Relaxed structures: Fm-3m RbF(100) on R-3m NaLuS2(10-14)

2 cells of RbF(100) on 1 of NaLuS2(10-14), with [011] along [1-210]; the film is strained by +0.2% and −2.2% in the plane and +0.7% along its normal. The learned potential PET-MAD placed the film on the substrate, for up to three pairs of terminations. DFT then relaxed up to 6 Å on each side of the interface, with the rest of the substrate held and the rest of the film rigid, and the same atoms of each slab alone.

The interface (14 F, 7 Lu, 7 Na, 14 Rb and 14 S atoms), relaxed in r2SCAN+rVV10:
56
Lattice="3.8648 0 0 0 7.9165 0 0 0 50.4" pbc="T T F"
S 1.936 6.633 6.797
Na 0.004 4.527 6.913
S 1.935 2.329 7.025
Lu 0.002 0.44 7.125
S 0.001 0.579 9.694
Lu 1.933 2.466 9.697
Na 1.932 6.378 9.678
S 0.001 4.301 9.794
S 1.932 2.478 12.392
Na 0 0.369 12.48
Lu 0 4.328 12.48
S 1.932 6.177 12.569
Na 1.932 2.256 15.245
S 0 4.365 15.157
Lu 1.932 6.214 15.245
S 0 0.148 15.333
S 1.932 6.252 17.921
Lu 0 0.185 18.009
Na 0 4.143 18.009
S 1.932 2.034 18.098
S 3.864 0.222 20.669
Lu 1.932 2.075 20.773
Na 1.932 6.001 20.776
S 3.864 3.897 20.899
Na 3.863 7.845 23.397
S 1.931 2.087 23.479
Lu 3.863 3.991 23.605
S 1.931 5.793 23.611
F 3.862 3.869 25.789
Rb 1.928 1.847 26.585
Rb 1.928 5.927 26.677
F 3.861 7.857 26.928
F 1.908 2.002 29.537
Rb 3.841 3.915 29.551
F 1.908 5.837 29.575
Rb 3.84 7.883 29.557
Rb 1.904 1.941 32.347
F 3.836 3.92 32.347
Rb 1.904 5.899 32.347
F 3.836 7.879 32.347
F 1.904 1.941 35.16
Rb 3.836 3.92 35.16
F 1.904 5.899 35.16
Rb 3.836 7.879 35.16
Rb 1.904 1.941 37.973
F 3.836 3.92 37.973
Rb 1.904 5.899 37.973
F 3.836 7.879 37.973
F 1.908 1.948 40.814
Rb 3.845 3.929 40.781
F 1.908 5.907 40.814
Rb 3.845 7.887 40.781
F 3.836 3.921 43.546
F 3.836 7.88 43.546
Rb 1.904 1.943 43.604
Rb 1.904 5.901 43.604

The strained slab of Fm-3m RbF(100) alone (14 F and 14 Rb atoms), relaxed in r2SCAN+rVV10:
28
Lattice="3.8648 0 0 0 7.9165 0 0 0 30.24" pbc="T T F"
Rb 1.884 1.954 6.675
F 3.816 3.932 6.732
Rb 1.884 5.912 6.675
F 3.816 7.891 6.732
F 1.884 1.954 9.47
Rb 3.817 3.932 9.501
F 1.884 5.912 9.47
Rb 3.817 7.891 9.501
Rb 1.885 1.952 12.308
F 3.817 3.931 12.308
Rb 1.885 5.911 12.308
F 3.817 7.89 12.308
F 1.885 1.952 15.121
Rb 3.817 3.931 15.121
F 1.885 5.911 15.121
Rb 3.817 7.89 15.121
Rb 1.885 1.952 17.934
F 3.817 3.931 17.934
Rb 1.885 5.911 17.934
F 3.817 7.89 17.934
Rb 3.825 3.94 20.742
Rb 3.825 7.898 20.742
F 1.889 1.959 20.776
F 1.889 5.918 20.776
F 3.817 3.933 23.508
F 3.817 7.891 23.508
Rb 1.885 1.954 23.566
Rb 1.885 5.912 23.566
